Relaxed structures from a DFT study of these cases:
- a 2-atom In cluster on Si(100)-(2×1), with one H on each dimer atom
- a single In adatom on Si(100)-(2×1), with one H on each dimer atom
- a 3-atom In cluster on Si(100)-(2×1), with one H on each dimer atom
- a 4-atom In cluster on Si(100)-(2×1), with one H on each dimer atom
- a 5-atom In cluster on Si(100)-(2×1), with one H on each dimer atom
- a 6-atom In cluster on Si(100)-(2×1), with one H on each dimer atom

They can include metastable forms and reference structures, such as a clean host or a free molecule. Learned potentials proposed many of the starting structures, and made any amorphous part.

A slab (H24InSi56, net moment 1 μB), relaxed in r2SCAN+rVV10 with the first 32 atoms held:
81
Lattice="10.8715 0 0 0 10.8715 0 0 0 28.8" pbc="T T F"
H 0.804 0.807 2.006
H 6.238 0.805 2
H 1.911 1.913 2.006
H 7.349 1.916 2
H 3.522 3.525 2.006
H 8.956 3.523 2
H 4.629 4.631 2.006
H 10.066 4.633 2
H 0.802 6.241 2
H 6.24 6.243 2.006
H 7.347 7.349 2.006
H 1.913 7.351 2
H 3.52 8.959 2
H 8.958 8.961 2.006
H 4.631 10.069 2
H 10.064 10.067 2.006
Si -0.001 0.001 2.928
Si 5.434 0.001 2.928
Si 2.716 2.719 2.928
Si 8.152 2.719 2.928
Si -0.001 5.437 2.928
Si 5.434 5.437 2.928
Si 2.716 8.155 2.928
Si 8.152 8.155 2.928
Si 4.076 1.36 4.287
Si 9.511 1.36 4.287
Si 1.358 4.078 4.287
Si 6.793 4.078 4.287
Si 4.076 6.796 4.287
Si 9.511 6.796 4.287
Si 1.358 9.514 4.287
Si 6.793 9.514 4.287
Si 8.133 0.021 5.639
Si 5.454 2.7 5.64
Si 10.85 2.741 5.645
Si 8.174 5.417 5.645
Si 2.695 5.457 5.645
Si 0.019 8.133 5.645
Si 5.415 8.174 5.64
Si 2.736 10.853 5.639
Si 1.363 1.362 6.925
Si 4.074 4.072 6.925
Si 6.795 6.801 6.925
Si 9.506 9.512 6.925
Si 6.79 1.357 7.061
Si 9.512 4.079 7.081
Si 1.356 6.795 7.081
Si 4.078 9.517 7.061
Si 10.87 0.001 8.226
Si 5.434 5.437 8.226
Si 2.728 2.707 8.252
Si 8.141 8.166 8.252
Si 5.434 0.001 8.447
Si 8.147 2.714 8.469
Si 10.87 5.437 8.48
Si 2.722 8.16 8.469
Si 9.591 1.288 9.712
Si 1.434 4.002 9.724
Si 6.721 4.158 9.712
Si 4.147 6.716 9.712
Si 9.435 6.872 9.724
Si 1.278 9.586 9.712
Si 4.033 1.403 9.762
Si 6.835 9.471 9.763
Si 2.179 0.509 10.928
Si 0.492 2.22 10.939
Si 4.926 3.257 10.928
Si 3.215 4.944 10.939
Si 7.653 5.93 10.939
Si 5.942 7.617 10.928
Si 10.377 8.653 10.939
Si 8.691 10.364 10.927
In 5.438 -0.001 12.242
H 2.546 0.12 12.335
H 0.117 2.587 12.338
H 5.315 2.889 12.335
H 2.848 5.318 12.338
H 8.02 5.555 12.338
H 5.553 7.984 12.335
H 10.751 8.287 12.338
H 8.322 10.754 12.335

A slab (H24InSi56), relaxed in PBEsol with the first 32 atoms held:
81
Lattice="10.8715 0 0 0 10.8715 0 0 0 28.8" pbc="T T F"
H 0.804 0.807 2.006
H 6.238 0.805 2
H 1.911 1.913 2.006
H 7.349 1.916 2
H 3.522 3.525 2.006
H 8.956 3.523 2
H 4.629 4.631 2.006
H 10.066 4.633 2
H 0.802 6.241 2
H 6.24 6.243 2.006
H 7.347 7.349 2.006
H 1.913 7.351 2
H 3.52 8.959 2
H 8.958 8.961 2.006
H 4.631 10.069 2
H 10.064 10.067 2.006
Si -0.001 0.001 2.928
Si 5.434 0.001 2.928
Si 2.716 2.719 2.928
Si 8.152 2.719 2.928
Si -0.001 5.437 2.928
Si 5.434 5.437 2.928
Si 2.716 8.155 2.928
Si 8.152 8.155 2.928
Si 4.076 1.36 4.287
Si 9.511 1.36 4.287
Si 1.358 4.078 4.287
Si 6.793 4.078 4.287
Si 4.076 6.796 4.287
Si 9.511 6.796 4.287
Si 1.358 9.514 4.287
Si 6.793 9.514 4.287
Si 8.132 0.021 5.634
Si 5.454 2.699 5.634
Si 10.848 2.743 5.636
Si 8.176 5.415 5.636
Si 2.693 5.459 5.637
Si 0.021 8.131 5.636
Si 5.415 8.175 5.634
Si 2.737 10.854 5.634
Si 1.356 1.358 6.911
Si 4.078 4.079 6.911
Si 6.791 6.794 6.911
Si 9.513 9.516 6.911
Si 6.802 1.369 7.054
Si 9.518 4.085 7.069
Si 1.351 6.79 7.069
Si 4.067 9.505 7.054
Si 10.87 0.001 8.2
Si 2.702 2.733 8.203
Si 5.434 5.437 8.2
Si 8.167 8.14 8.203
Si 5.434 0.001 8.403
Si 8.159 2.726 8.453
Si 10.87 5.437 8.467
Si 2.71 8.148 8.453
Si 9.602 1.294 9.682
Si 4.004 1.432 9.671
Si 1.433 4.003 9.71
Si 6.728 4.169 9.682
Si 4.141 6.705 9.682
Si 9.436 6.871 9.71
Si 6.865 9.442 9.671
Si 1.267 9.58 9.682
Si 2.18 0.506 10.856
Si 0.505 2.211 10.898
Si 4.929 3.256 10.856
Si 3.225 4.931 10.898
Si 7.644 5.943 10.898
Si 5.94 7.618 10.855
Si 10.364 8.663 10.898
Si 8.689 10.368 10.855
In 5.436 0 11.9
H 2.611 0.123 12.266
H 0.135 2.566 12.314
H 5.312 2.824 12.266
H 2.869 5.301 12.314
H 8 5.573 12.314
H 5.557 8.05 12.265
H 10.734 8.308 12.314
H 8.257 10.75 12.265

A slab (H24InSi56, net moment 0.8 μB), relaxed in rev-vdW-DF2 with the first 32 atoms held:
81
Lattice="10.8715 0 0 0 10.8715 0 0 0 28.8" pbc="T T F"
H 0.804 0.807 2.006
H 6.238 0.805 2
H 1.911 1.913 2.006
H 7.349 1.916 2
H 3.522 3.525 2.006
H 8.956 3.523 2
H 4.629 4.631 2.006
H 10.066 4.633 2
H 0.802 6.241 2
H 6.24 6.243 2.006
H 7.347 7.349 2.006
H 1.913 7.351 2
H 3.52 8.959 2
H 8.958 8.961 2.006
H 4.631 10.069 2
H 10.064 10.067 2.006
Si -0.001 0.001 2.928
Si 5.434 0.001 2.928
Si 2.716 2.719 2.928
Si 8.152 2.719 2.928
Si -0.001 5.437 2.928
Si 5.434 5.437 2.928
Si 2.716 8.155 2.928
Si 8.152 8.155 2.928
Si 4.076 1.36 4.287
Si 9.511 1.36 4.287
Si 1.358 4.078 4.287
Si 6.793 4.078 4.287
Si 4.076 6.796 4.287
Si 9.511 6.796 4.287
Si 1.358 9.514 4.287
Si 6.793 9.514 4.287
Si 8.133 0.02 5.649
Si 5.453 2.7 5.649
Si 5.416 8.174 5.649
Si 2.736 10.854 5.649
Si 10.851 2.74 5.654
Si 8.173 5.417 5.654
Si 2.696 5.457 5.654
Si 0.018 8.134 5.654
Si 1.363 1.361 6.945
Si 4.074 4.073 6.945
Si 6.795 6.801 6.945
Si 9.506 9.513 6.945
Si 6.79 1.356 7.078
Si 9.512 4.079 7.096
Si 1.357 6.795 7.096
Si 4.08 9.518 7.077
Si 10.87 0.001 8.253
Si 2.724 2.711 8.279
Si 5.435 5.437 8.253
Si 8.145 8.162 8.279
Si 5.434 0.001 8.475
Si 8.146 2.713 8.492
Si 10.87 5.437 8.501
Si 2.723 8.161 8.492
Si 9.591 1.29 9.745
Si 6.723 4.157 9.745
Si 4.146 6.717 9.745
Si 1.279 9.584 9.745
Si 4.029 1.407 9.793
Si 1.43 4.006 9.761
Si 9.439 6.868 9.761
Si 6.84 9.468 9.793
Si 2.175 0.51 10.966
Si 0.485 2.226 10.984
Si 4.926 3.26 10.966
Si 3.21 4.951 10.984
Si 7.66 5.923 10.985
Si 5.943 7.613 10.966
Si 10.384 8.648 10.984
Si 8.694 10.364 10.966
In 5.438 0 12.294
H 2.55 0.115 12.382
H 0.105 2.599 12.391
H 5.321 2.886 12.382
H 2.837 5.331 12.391
H 8.032 5.543 12.391
H 5.548 7.988 12.382
H 10.765 8.276 12.391
H 8.32 10.759 12.382

A slab (H24In2Si56), relaxed in r2SCAN+rVV10 with the first 32 atoms held:
82
Lattice="10.8715 0 0 0 10.8715 0 0 0 28.8" pbc="T T F"
H 0.804 0.807 2.006
H 6.238 0.805 2
H 1.911 1.913 2.006
H 7.349 1.916 2
H 3.522 3.525 2.006
H 8.956 3.523 2
H 4.629 4.631 2.006
H 10.066 4.633 2
H 0.802 6.241 2
H 6.24 6.243 2.006
H 7.347 7.349 2.006
H 1.913 7.351 2
H 3.52 8.959 2
H 8.958 8.961 2.006
H 4.631 10.069 2
H 10.064 10.067 2.006
Si -0.001 0.001 2.928
Si 5.434 0.001 2.928
Si 2.716 2.719 2.928
Si 8.152 2.719 2.928
Si -0.001 5.437 2.928
Si 5.434 5.437 2.928
Si 2.716 8.155 2.928
Si 8.152 8.155 2.928
Si 4.076 1.36 4.287
Si 9.511 1.36 4.287
Si 1.358 4.078 4.287
Si 6.793 4.078 4.287
Si 4.076 6.796 4.287
Si 9.511 6.796 4.287
Si 1.358 9.514 4.287
Si 6.793 9.514 4.287
Si 5.455 2.695 5.649
Si 10.85 2.742 5.647
Si 2.699 5.445 5.635
Si 8.175 5.416 5.648
Si 0.02 8.135 5.643
Si 5.415 8.179 5.647
Si 2.737 10.853 5.647
Si 8.134 0.02 5.659
Si 1.367 1.372 6.927
Si 4.076 4.078 6.926
Si 6.798 6.802 6.925
Si 9.539 9.527 6.943
Si 1.358 6.778 7.049
Si 6.778 1.353 7.091
Si 9.512 4.08 7.083
Si 4.067 9.507 7.078
Si 5.43 5.448 8.242
Si 8.161 8.167 8.244
Si 0.029 0.025 8.272
Si 2.718 2.725 8.259
Si 2.694 8.131 8.443
Si 5.402 -0.001 8.503
Si 8.141 2.725 8.475
Si 0.005 5.447 8.479
Si 9.566 1.303 9.722
Si 1.432 4.028 9.736
Si 6.717 4.158 9.719
Si 4.128 6.734 9.734
Si 9.442 6.867 9.734
Si 6.855 9.444 9.726
Si 1.35 9.585 9.729
Si 3.982 1.44 9.768
Si 0.452 2.261 10.943
Si 7.647 5.938 10.947
Si 5.941 7.644 10.944
Si 10.357 8.7 10.894
Si 8.645 10.385 10.936
Si 4.942 3.236 10.953
Si 3.232 4.934 10.966
Si 2.237 0.691 11.206
H 0.053 2.66 12.341
H 5.337 2.872 12.348
H 8.01 5.562 12.347
H 5.585 8.02 12.349
H 10.74 8.402 12.334
In 2.429 8.952 12.279
H 8.298 10.743 12.346
H 2.748 1.793 12.437
H 2.857 5.304 12.365
In 1.705 0.921 13.945

A slab (H24In2Si56), relaxed in r2SCAN+rVV10 with the first 32 atoms held:
82
Lattice="10.8715 0 0 0 10.8715 0 0 0 28.8" pbc="T T F"
H 0.804 0.807 2.006
H 6.238 0.805 2
H 1.911 1.913 2.006
H 7.349 1.916 2
H 3.522 3.525 2.006
H 8.956 3.523 2
H 4.629 4.631 2.006
H 10.066 4.633 2
H 0.802 6.241 2
H 6.24 6.243 2.006
H 7.347 7.349 2.006
H 1.913 7.351 2
H 3.52 8.959 2
H 8.958 8.961 2.006
H 4.631 10.069 2
H 10.064 10.067 2.006
Si -0.001 0.001 2.928
Si 5.434 0.001 2.928
Si 2.716 2.719 2.928
Si 8.152 2.719 2.928
Si -0.001 5.437 2.928
Si 5.434 5.437 2.928
Si 2.716 8.155 2.928
Si 8.152 8.155 2.928
Si 4.076 1.36 4.287
Si 9.511 1.36 4.287
Si 1.358 4.078 4.287
Si 6.793 4.078 4.287
Si 4.076 6.796 4.287
Si 9.511 6.796 4.287
Si 1.358 9.514 4.287
Si 6.793 9.514 4.287
Si 8.134 0.018 5.644
Si 5.453 2.701 5.636
Si 5.418 8.173 5.644
Si 2.735 10.854 5.636
Si 10.856 2.736 5.65
Si 8.176 5.419 5.65
Si 2.7 5.451 5.65
Si 0.017 8.131 5.65
Si 1.384 1.371 6.927
Si 4.065 4.052 6.927
Si 6.799 6.803 6.935
Si 9.505 9.509 6.935
Si 6.782 1.356 7.054
Si 9.512 4.075 7.082
Si 1.361 6.795 7.082
Si 4.08 9.525 7.054
Si 5.44 5.412 8.221
Si 0.023 10.868 8.221
Si 2.768 2.667 8.29
Si 8.149 8.158 8.287
Si 5.432 0.004 8.459
Si 8.138 2.706 8.467
Si 0.012 5.424 8.485
Si 2.729 8.169 8.467
Si 9.608 1.296 9.687
Si 1.449 3.986 9.716
Si 6.71 4.131 9.721
Si 4.139 6.699 9.687
Si 9.455 6.852 9.736
Si 1.305 9.598 9.721
Si 6.822 9.486 9.795
Si 4.08 1.356 9.859
Si 0.501 2.212 10.946
Si 3.224 4.935 10.946
Si 7.672 5.898 10.947
Si 5.94 7.579 10.922
Si 10.41 8.635 10.946
Si 8.728 10.367 10.922
Si 2.202 0.504 10.982
Si 4.931 3.233 10.982
H 0.094 2.588 12.335
H 2.848 5.342 12.335
H 8.027 5.509 12.345
H 5.486 7.873 12.337
H 10.799 8.28 12.345
In 5.675 10.632 12.251
H 8.435 10.822 12.337
H 2.502 0.1 12.396
H 5.335 2.934 12.396
In 7.548 8.764 13.917

A slab (H24In2Si56), relaxed in r2SCAN+rVV10 with the first 32 atoms held:
82
Lattice="10.8715 0 0 0 10.8715 0 0 0 28.8" pbc="T T F"
H 0.804 0.807 2.006
H 6.238 0.805 2
H 1.911 1.913 2.006
H 7.349 1.916 2
H 3.522 3.525 2.006
H 8.956 3.523 2
H 4.629 4.631 2.006
H 10.066 4.633 2
H 0.802 6.241 2
H 6.24 6.243 2.006
H 7.347 7.349 2.006
H 1.913 7.351 2
H 3.52 8.959 2
H 8.958 8.961 2.006
H 4.631 10.069 2
H 10.064 10.067 2.006
Si -0.001 0.001 2.928
Si 5.434 0.001 2.928
Si 2.716 2.719 2.928
Si 8.152 2.719 2.928
Si -0.001 5.437 2.928
Si 5.434 5.437 2.928
Si 2.716 8.155 2.928
Si 8.152 8.155 2.928
Si 4.076 1.36 4.287
Si 9.511 1.36 4.287
Si 1.358 4.078 4.287
Si 6.793 4.078 4.287
Si 4.076 6.796 4.287
Si 9.511 6.796 4.287
Si 1.358 9.514 4.287
Si 6.793 9.514 4.287
Si 8.131 0.022 5.645
Si 5.455 2.697 5.644
Si 8.175 5.417 5.644
Si 2.69 5.461 5.643
Si 0.019 8.134 5.644
Si 5.423 8.174 5.631
Si 2.736 10.852 5.641
Si 10.849 2.736 5.656
Si 1.341 1.328 6.942
Si 4.066 4.074 6.917
Si 6.788 6.793 6.921
Si 9.502 9.505 6.928
Si 4.091 9.514 7.048
Si 6.794 1.362 7.08
Si 9.517 4.096 7.088
Si 1.365 6.808 7.081
Si 2.701 2.714 8.231
Si 5.42 5.439 8.233
Si 8.14 8.153 8.246
Si 10.852 10.832 8.281
Si 2.74 8.181 8.445
Si 8.148 2.732 8.47
Si 10.87 5.471 8.496
Si 5.424 10.87 8.468
Si 9.574 1.306 9.719
Si 3.998 1.435 9.717
Si 1.426 4.013 9.718
Si 6.707 4.152 9.714
Si 4.14 6.738 9.726
Si 6.841 9.439 9.726
Si 9.415 6.887 9.755
Si 1.293 9.523 9.754
Si 2.185 0.525 10.9
Si 0.492 2.227 10.932
Si 4.928 3.22 10.933
Si 3.226 4.926 10.93
Si 7.627 5.929 10.942
Si 8.606 10.421 10.927
Si 5.936 7.64 10.955
Si 10.143 8.616 11.208
H 2.517 0.182 12.333
H 0.132 2.58 12.339
H 5.298 2.853 12.332
H 2.849 5.279 12.335
H 7.996 5.533 12.334
In 1.863 8.351 12.275
H 8.207 10.814 12.327
H 5.565 8.014 12.353
H 8.976 8.114 12.373
In 9.846 9.032 13.963

A slab (H24In2Si56), relaxed in r2SCAN+rVV10 with the first 32 atoms held:
82
Lattice="10.8715 0 0 0 10.8715 0 0 0 28.8" pbc="T T F"
H 0.804 0.807 2.006
H 6.238 0.805 2
H 1.911 1.913 2.006
H 7.349 1.916 2
H 3.522 3.525 2.006
H 8.956 3.523 2
H 4.629 4.631 2.006
H 10.066 4.633 2
H 0.802 6.241 2
H 6.24 6.243 2.006
H 7.347 7.349 2.006
H 1.913 7.351 2
H 3.52 8.959 2
H 8.958 8.961 2.006
H 4.631 10.069 2
H 10.064 10.067 2.006
Si -0.001 0.001 2.928
Si 5.434 0.001 2.928
Si 2.716 2.719 2.928
Si 8.152 2.719 2.928
Si -0.001 5.437 2.928
Si 5.434 5.437 2.928
Si 2.716 8.155 2.928
Si 8.152 8.155 2.928
Si 4.076 1.36 4.287
Si 9.511 1.36 4.287
Si 1.358 4.078 4.287
Si 6.793 4.078 4.287
Si 4.076 6.796 4.287
Si 9.511 6.796 4.287
Si 1.358 9.514 4.287
Si 6.793 9.514 4.287
Si 5.454 2.697 5.643
Si 10.848 2.742 5.644
Si 2.697 5.449 5.631
Si 8.174 5.417 5.642
Si 0.02 8.135 5.639
Si 5.411 8.181 5.642
Si 2.737 10.853 5.644
Si 8.134 0.022 5.655
Si 1.367 1.371 6.927
Si 4.078 4.082 6.921
Si 6.798 6.805 6.918
Si 9.542 9.529 6.939
Si 1.356 6.778 7.049
Si 6.775 1.355 7.087
Si 9.508 4.079 7.08
Si 4.064 9.507 7.079
Si 2.719 2.729 8.248
Si 5.431 5.452 8.232
Si 8.16 8.169 8.232
Si 0.035 0.02 8.275
Si 2.693 8.13 8.442
Si 5.401 0.002 8.494
Si 8.137 2.726 8.467
Si 0.002 5.445 8.469
Si 9.564 1.298 9.714
Si 1.433 4.026 9.727
Si 6.715 4.164 9.714
Si 4.133 6.729 9.726
Si 9.437 6.873 9.721
Si 6.857 9.444 9.716
Si 1.349 9.582 9.743
Si 3.981 1.45 9.758
Si 0.448 2.26 10.925
Si 4.939 3.241 10.944
Si 7.649 5.944 10.934
Si 5.944 7.646 10.929
Si 10.347 8.696 10.893
Si 8.641 10.382 10.927
Si 3.23 4.934 10.955
Si 2.247 0.71 11.197
H 0.054 2.654 12.327
H 5.337 2.876 12.336
H 8.016 5.571 12.333
H 5.588 8.026 12.333
H 10.704 8.38 12.329
In 2.461 8.989 12.292
H 8.293 10.741 12.336
H 2.743 1.868 12.385
H 2.852 5.307 12.351
In 1.779 1.004 13.944

A slab (H24In2Si56), relaxed in r2SCAN+rVV10 with the first 32 atoms held:
82
Lattice="10.8715 0 0 0 10.8715 0 0 0 28.8" pbc="T T F"
H 0.804 0.807 2.006
H 6.238 0.805 2
H 1.911 1.913 2.006
H 7.349 1.916 2
H 3.522 3.525 2.006
H 8.956 3.523 2
H 4.629 4.631 2.006
H 10.066 4.633 2
H 0.802 6.241 2
H 6.24 6.243 2.006
H 7.347 7.349 2.006
H 1.913 7.351 2
H 3.52 8.959 2
H 8.958 8.961 2.006
H 4.631 10.069 2
H 10.064 10.067 2.006
Si -0.001 0.001 2.928
Si 5.434 0.001 2.928
Si 2.716 2.719 2.928
Si 8.152 2.719 2.928
Si -0.001 5.437 2.928
Si 5.434 5.437 2.928
Si 2.716 8.155 2.928
Si 8.152 8.155 2.928
Si 4.076 1.36 4.287
Si 9.511 1.36 4.287
Si 1.358 4.078 4.287
Si 6.793 4.078 4.287
Si 4.076 6.796 4.287
Si 9.511 6.796 4.287
Si 1.358 9.514 4.287
Si 6.793 9.514 4.287
Si 8.132 0.02 5.64
Si 5.451 2.701 5.638
Si 10.855 2.736 5.648
Si 8.176 5.415 5.646
Si 2.7 5.452 5.649
Si 0.021 8.132 5.646
Si 5.416 8.175 5.64
Si 2.735 10.856 5.638
Si 1.38 1.373 6.932
Si 4.063 4.056 6.932
Si 6.792 6.796 6.925
Si 9.511 9.515 6.925
Si 6.783 1.354 7.054
Si 9.514 4.076 7.082
Si 1.36 6.793 7.082
Si 4.082 9.524 7.054
Si 0.011 0.006 8.219
Si 5.43 5.425 8.219
Si 8.156 8.151 8.249
Si 2.767 2.669 8.29
Si 5.426 0.01 8.448
Si 8.133 2.715 8.463
Si 0.011 5.425 8.484
Si 2.721 8.174 8.463
Si 9.605 1.31 9.691
Si 1.447 3.988 9.717
Si 6.704 4.147 9.714
Si 4.125 6.703 9.691
Si 9.447 6.86 9.728
Si 6.847 9.46 9.739
Si 1.288 9.603 9.714
Si 4.077 1.358 9.875
Si 0.484 2.227 10.948
Si 3.209 4.952 10.948
Si 7.667 5.909 10.934
Si 5.947 7.585 10.885
Si 10.398 8.64 10.934
Si 8.723 10.36 10.885
Si 2.162 0.513 10.966
Si 4.923 3.273 10.966
In 5.469 10.838 12.111
H 0.079 2.606 12.335
H 2.83 5.357 12.335
H 8.02 5.52 12.331
H 5.513 7.954 12.296
H 10.787 8.288 12.331
H 8.353 10.794 12.296
H 2.472 0.1 12.38
H 5.335 2.963 12.38
In 7.343 8.964 13.736

A slab (H24In2Si56), relaxed in r2SCAN+rVV10 with the first 32 atoms held:
82
Lattice="10.8715 0 0 0 10.8715 0 0 0 28.8" pbc="T T F"
H 0.804 0.807 2.006
H 6.238 0.805 2
H 1.911 1.913 2.006
H 7.349 1.916 2
H 3.522 3.525 2.006
H 8.956 3.523 2
H 4.629 4.631 2.006
H 10.066 4.633 2
H 0.802 6.241 2
H 6.24 6.243 2.006
H 7.347 7.349 2.006
H 1.913 7.351 2
H 3.52 8.959 2
H 8.958 8.961 2.006
H 4.631 10.069 2
H 10.064 10.067 2.006
Si -0.001 0.001 2.928
Si 5.434 0.001 2.928
Si 2.716 2.719 2.928
Si 8.152 2.719 2.928
Si -0.001 5.437 2.928
Si 5.434 5.437 2.928
Si 2.716 8.155 2.928
Si 8.152 8.155 2.928
Si 4.076 1.36 4.287
Si 9.511 1.36 4.287
Si 1.358 4.078 4.287
Si 6.793 4.078 4.287
Si 4.076 6.796 4.287
Si 9.511 6.796 4.287
Si 1.358 9.514 4.287
Si 6.793 9.514 4.287
Si 8.131 0.025 5.642
Si 5.46 2.693 5.643
Si 10.848 2.741 5.644
Si 8.176 5.412 5.644
Si 2.691 5.461 5.642
Si 0.02 8.134 5.645
Si 5.413 8.176 5.643
Si 2.74 10.85 5.645
Si 1.355 1.358 6.921
Si 4.073 4.075 6.91
Si 6.797 6.798 6.919
Si 9.511 9.52 6.919
Si 6.799 1.36 7.085
Si 9.511 4.073 7.085
Si 1.355 6.795 7.085
Si 4.08 9.514 7.082
Si 10.862 0.009 8.244
Si 2.718 2.719 8.23
Si 5.426 5.441 8.222
Si 8.161 8.153 8.233
Si 8.152 2.718 8.493
Si 10.863 5.436 8.485
Si 2.716 8.158 8.479
Si 5.448 10.865 8.484
Si 4.007 1.428 9.714
Si 1.429 3.999 9.722
Si 6.734 4.189 9.715
Si 4.152 6.719 9.714
Si 9.418 6.859 9.724
Si 6.883 9.431 9.733
Si 1.282 9.588 9.721
Si 9.581 1.287 9.756
Si 2.223 0.501 10.938
Si 0.523 2.204 10.949
Si 4.914 3.244 10.908
Si 3.213 4.941 10.933
Si 5.97 7.61 10.917
Si 10.372 8.642 10.937
Si 7.707 5.922 11.047
Si 8.672 10.348 10.962
H 2.604 0.126 12.332
H 5.258 2.878 12.328
H 2.858 5.304 12.338
H 5.551 7.998 12.31
H 10.756 8.266 12.332
H 0.184 2.581 12.355
H 8.295 10.701 12.363
In 7.838 3.437 12.593
In 7.648 6.595 13.823
H 6.912 4.699 13.87

A slab (H24In2Si56), relaxed in PBEsol with the first 32 atoms held:
82
Lattice="10.8715 0 0 0 10.8715 0 0 0 28.8" pbc="T T F"
H 0.804 0.807 2.006
H 6.238 0.805 2
H 1.911 1.913 2.006
H 7.349 1.916 2
H 3.522 3.525 2.006
H 8.956 3.523 2
H 4.629 4.631 2.006
H 10.066 4.633 2
H 0.802 6.241 2
H 6.24 6.243 2.006
H 7.347 7.349 2.006
H 1.913 7.351 2
H 3.52 8.959 2
H 8.958 8.961 2.006
H 4.631 10.069 2
H 10.064 10.067 2.006
Si -0.001 0.001 2.928
Si 5.434 0.001 2.928
Si 2.716 2.719 2.928
Si 8.152 2.719 2.928
Si -0.001 5.437 2.928
Si 5.434 5.437 2.928
Si 2.716 8.155 2.928
Si 8.152 8.155 2.928
Si 4.076 1.36 4.287
Si 9.511 1.36 4.287
Si 1.358 4.078 4.287
Si 6.793 4.078 4.287
Si 4.076 6.796 4.287
Si 9.511 6.796 4.287
Si 1.358 9.514 4.287
Si 6.793 9.514 4.287
Si 8.128 0.026 5.642
Si 5.457 2.696 5.642
Si 8.174 5.416 5.641
Si 2.692 5.459 5.639
Si 0.019 8.133 5.641
Si 5.423 8.175 5.626
Si 2.737 10.852 5.637
Si 10.848 2.736 5.652
Si 1.339 1.327 6.935
Si 4.067 4.073 6.915
Si 6.784 6.792 6.914
Si 9.498 9.505 6.918
Si 4.099 9.519 7.04
Si 6.794 1.364 7.078
Si 9.515 4.091 7.081
Si 1.366 6.804 7.07
Si 2.702 2.709 8.225
Si 5.416 5.444 8.232
Si 8.138 8.151 8.236
Si 10.845 10.838 8.269
Si 2.742 8.181 8.423
Si 5.43 0 8.466
Si 8.144 2.736 8.467
Si 10.87 5.463 8.477
Si 9.573 1.309 9.713
Si 3.999 1.434 9.711
Si 1.425 4.011 9.704
Si 6.706 4.162 9.711
Si 4.134 6.751 9.716
Si 9.422 6.882 9.727
Si 6.85 9.44 9.72
Si 1.282 9.511 9.722
Si 2.177 0.51 10.871
Si 0.501 2.219 10.914
Si 4.917 3.233 10.919
Si 3.221 4.936 10.909
Si 7.63 5.947 10.93
Si 5.938 7.643 10.939
Si 8.639 10.396 10.911
Si 10.185 8.602 11.156
In 1.909 8.366 12.224
H 2.499 0.147 12.318
H 0.15 2.569 12.337
H 5.281 2.868 12.333
H 2.837 5.306 12.324
H 8.001 5.557 12.337
H 5.554 8.018 12.347
H 8.98 8.101 12.311
H 8.26 10.763 12.341
In 9.858 9.091 13.875

A slab (H24In2Si56), relaxed in rev-vdW-DF2 with the first 32 atoms held:
82
Lattice="10.8715 0 0 0 10.8715 0 0 0 28.8" pbc="T T F"
H 0.804 0.807 2.006
H 6.238 0.805 2
H 1.911 1.913 2.006
H 7.349 1.916 2
H 3.522 3.525 2.006
H 8.956 3.523 2
H 4.629 4.631 2.006
H 10.066 4.633 2
H 0.802 6.241 2
H 6.24 6.243 2.006
H 7.347 7.349 2.006
H 1.913 7.351 2
H 3.52 8.959 2
H 8.958 8.961 2.006
H 4.631 10.069 2
H 10.064 10.067 2.006
Si -0.001 0.001 2.928
Si 5.434 0.001 2.928
Si 2.716 2.719 2.928
Si 8.152 2.719 2.928
Si -0.001 5.437 2.928
Si 5.434 5.437 2.928
Si 2.716 8.155 2.928
Si 8.152 8.155 2.928
Si 4.076 1.36 4.287
Si 9.511 1.36 4.287
Si 1.358 4.078 4.287
Si 6.793 4.078 4.287
Si 4.076 6.796 4.287
Si 9.511 6.796 4.287
Si 1.358 9.514 4.287
Si 6.793 9.514 4.287
Si 5.424 8.173 5.641
Si 2.735 10.852 5.65
Si 8.132 0.022 5.655
Si 5.455 2.697 5.653
Si 10.85 2.736 5.667
Si 8.174 5.417 5.654
Si 2.69 5.461 5.653
Si 0.018 8.135 5.655
Si 4.065 4.074 6.937
Si 6.789 6.793 6.942
Si 1.34 1.326 6.962
Si 9.501 9.504 6.95
Si 6.793 1.362 7.096
Si 9.518 4.097 7.105
Si 1.365 6.809 7.098
Si 4.091 9.514 7.063
Si 2.701 2.712 8.259
Si 5.419 5.439 8.263
Si 8.141 8.152 8.28
Si 10.853 10.831 8.312
Si 8.148 2.733 8.492
Si 10.869 5.475 8.523
Si 2.737 8.184 8.472
Si 5.423 10.869 8.491
Si 6.71 4.151 9.749
Si 9.572 1.308 9.754
Si 3.999 1.432 9.751
Si 1.423 4.014 9.752
Si 4.137 6.74 9.76
Si 9.421 6.891 9.799
Si 6.837 9.439 9.762
Si 1.282 9.512 9.799
Si 2.183 0.521 10.942
Si 0.488 2.231 10.978
Si 4.933 3.214 10.977
Si 3.225 4.924 10.972
Si 7.632 5.926 10.991
Si 5.933 7.64 11.001
Si 8.599 10.426 10.972
Si 10.146 8.615 11.277
H 2.53 0.184 12.384
H 0.124 2.591 12.394
H 5.308 2.84 12.386
H 2.84 5.282 12.385
H 7.998 5.515 12.392
H 5.55 8.024 12.405
H 8.951 8.099 12.421
In 1.903 8.323 12.358
H 8.178 10.842 12.371
In 9.786 9.044 14.062
